Relaxed crystal structures

CsTlMoO4 (I-4), relaxed in r2SCAN:
{"group": "I-4", "cell": {"a": 6.714, "c": 7.815}, "sites": [["Mo", "2a", 0, 0, 0], ["Cs", "2b", 0, 0, 0.5], ["Tl", "2c", 0, 0.5, 0.25], ["O", "8g", 0.144, 0.16, 0.1314]]}

KLuMo2O8 (P-3m1), relaxed in r2SCAN:
{"group": "P-3m1", "cell": {"a": 5.899, "c": 7.289}, "sites": [["K", "1a", 0, 0, 0], ["Lu", "1b", 0, 0, 0.5], ["Mo", "2d", "1/3", "2/3", 0.2351], ["O", "2d", "1/3", "2/3", 0.9991], ["O", "6i", 0.1683, 0.8317, 0.3139]]}

Cs4MoO5 (I4), relaxed in r2SCAN:
{"group": "I4", "cell": {"a": 8.809, "c": 6.008}, "sites": [["Mo", "2a", 0, 0, 0.079], ["O", "2a", 0, 0, 0.3768], ["O", "8c", 0.1983, 0.0675, 0.008], ["Cs", "8c", 0.199, 0.3922, 0.0249]]}

CsMoReO7 (R3), relaxed in r2SCAN:
{"group": "R3", "cell": {"a": 7.673, "c": 11.537}, "sites": [["Cs", "3a", 0, 0, 0.496], ["Re", "3a", 0, 0, 0.1546], ["Mo", "3a", 0, 0, 0.827], ["O", "3a", 0, 0, -0.002], ["O", "9b", 0.1869, 0.2215, 0.2098], ["O", "9b", 0.8054, 0.778, 0.7728]]}

Cs2MoO4 (Cm), relaxed in r2SCAN:
{"group": "Cm", "cell": {"a": 11.291, "b": 6.401, "c": 4.688, "beta": 104.47}, "sites": [["Cs", "2a", 0, 0, 0], ["Cs", "2a", 0.3457, 0, 0.5287], ["Mo", "2a", 0.6517, 0, 0.4236], ["O", "2a", 0.5266, 0, 0.107], ["O", "2a", 0.7981, 0, 0.3464], ["O", "4b", 0.139, 0.269, 0.621]]}

LiTlMoO4 (R3), relaxed in r2SCAN:
{"group": "R3", "cell": {"a": 5.516, "c": 14.502}, "sites": [["Mo", "3a", 0, 0, 0], ["O", "3a", 0, 0, 0.1214], ["Li", "3a", 0, 0, 0.253], ["Tl", "3a", 0, 0, 0.506], ["O", "9b", 0.2884, 0.3144, 0.9588]]}

CsAgMoO4 (I-4), relaxed in r2SCAN:
{"group": "I-4", "cell": {"a": 6.229, "c": 7.949}, "sites": [["Mo", "2a", 0, 0, 0], ["Cs", "2b", 0, 0, 0.5], ["Ag", "2c", 0, 0.5, 0.25], ["O", "8g", 0.1288, 0.1925, 0.1297]]}

Cs4MoO5 (C2), relaxed in r2SCAN:
{"group": "I2", "cell": {"a": 9.106, "b": 6.228, "c": 8.305, "beta": 93.19}, "sites": [["Mo", "2a", 0, 0.079, 0], ["O", "2a", 0, 0.3705, 0], ["O", "4c", 0.0702, 0.0758, 0.2228], ["O", "4c", 0.171, 0.9459, 0.9446], ["Cs", "4c", 0.3874, 0.0588, 0.2109], ["Cs", "4c", 0.1955, 0.0286, 0.6019]]}

Cs2Rb2MoO5 (C2), relaxed in r2SCAN:
{"group": "I2", "cell": {"a": 9.12, "b": 5.911, "c": 8.275, "beta": 95.07}, "sites": [["Mo", "2a", 0, 0.079, 0], ["O", "2a", 0, 0.3838, 0], ["O", "4c", 0.0696, 0.0628, 0.226], ["O", "4c", 0.1764, 0.9526, 0.9505], ["Rb", "4c", 0.3734, 0.0547, 0.2208], ["Cs", "4c", 0.1954, 0.0125, 0.6021]]}

Cs2Rb2MoO5 (C2), relaxed in r2SCAN:
{"group": "I2", "cell": {"a": 8.814, "b": 6.209, "c": 7.966, "beta": 91.52}, "sites": [["Mo", "2a", 0, 0.079, 0], ["O", "2a", 0, 0.3721, 0], ["O", "4c", 0.0703, 0.0781, 0.2308], ["O", "4c", 0.1751, 0.9419, 0.9382], ["Cs", "4c", 0.396, 0.0701, 0.2069], ["Rb", "4c", 0.1968, 0.0407, 0.5974]]}
